Relaxed crystal structures

RhSb2 (P21/c), relaxed in PBE:
{"group": "P2_1/c", "cell": {"a": 6.705, "b": 6.647, "c": 6.784, "beta": 116.35}, "sites": [["Rh", "4e", 0.2717, -0.0004, 0.2877], ["Sb", "4e", 0.3448, 0.3617, 0.1758], ["Sb", "4e", 0.1505, 0.6368, 0.3735]]}

RhSb3 (Im-3), relaxed in PBE:
{"group": "Im-3", "cell": {"a": 9.374}, "sites": [["Rh", "8c", 0.25, 0.25, 0.25], ["Sb", "24g", 0, 0.3398, 0.1548]]}

Rh2Sb3 (P63/mmc), relaxed in PBE:
{"group": "P6_3/mmc", "cell": {"a": 4.366, "c": 13.039}, "sites": [["Rh", "4f", "1/3", "2/3", 0.1417], ["Sb", "2b", 0, 0, 0.25], ["Sb", "4f", "1/3", "2/3", 0.9268]]}

Rh3Sb4 (C2/m), relaxed in PBE:
{"group": "I2/m", "cell": {"a": 6.647, "b": 3.907, "c": 11.332, "beta": 92.95}, "sites": [["Rh", "2a", 0, 0, 0], ["Rh", "4i", 0.9648, 0, 0.2578], ["Sb", "4i", 0.3381, 0, 0.3617], ["Sb", "4i", 0.3528, 0, 0.8982]]}

Rh9Sb10 (C2/m), relaxed in PBE:
{"group": "C2/m", "cell": {"a": 23.372, "b": 4.005, "c": 8.904, "beta": 112.19}, "sites": [["Rh", "2d", 0, 0.5, 0.5], ["Rh", "4i", 0.0955, 0.5, 0.8075], ["Rh", "4i", 0.2026, 0, 0.5965], ["Rh", "4i", 0.0997, 0, 0.298], ["Rh", "4i", 0.2024, 0.5, 0.0935], ["Sb", "4i", 0.0771, 0.5, 0.0855], ["Sb", "4i", 0.179, 0, 0.873], ["Sb", "4i", 0.286, 0.5, 0.6964], ["Sb", "4i", 0.3814, 0, 0.4759], ["Sb", "4i", 0.4863, 0.5, 0.287]]}

RhSb (P63/mmc), relaxed in PBE:
{"group": "P6_3/mmc", "cell": {"a": 4.013, "c": 5.616}, "sites": [["Rh", "2a", 0, 0, 0], ["Sb", "2c", "1/3", "2/3", 0.25]]}

Rh7Sb8 (C2/m), relaxed in PBE:
{"group": "I2/m", "cell": {"a": 6.738, "b": 3.988, "c": 22.568, "beta": 91.36}, "sites": [["Rh", "2a", 0, 0, 0], ["Rh", "4i", 0.9632, 0, 0.126], ["Rh", "4i", 0.5174, 0.5, 0.1203], ["Rh", "4i", 0.0277, 0, 0.2517], ["Sb", "4i", 0.6433, 0, 0.0519], ["Sb", "4i", 0.1556, 0.5, 0.0667], ["Sb", "4i", 0.3307, 0, 0.1779], ["Sb", "4i", 0.8319, 0.5, 0.195]]}

RhSb2 (Pnnm), relaxed in PBE:
{"group": "Pnnm", "cell": {"a": 5.779, "b": 6.665, "c": 3.527}, "sites": [["Rh", "2a", 0, 0, 0], ["Sb", "4g", 0.1933, 0.3612, 0]]}
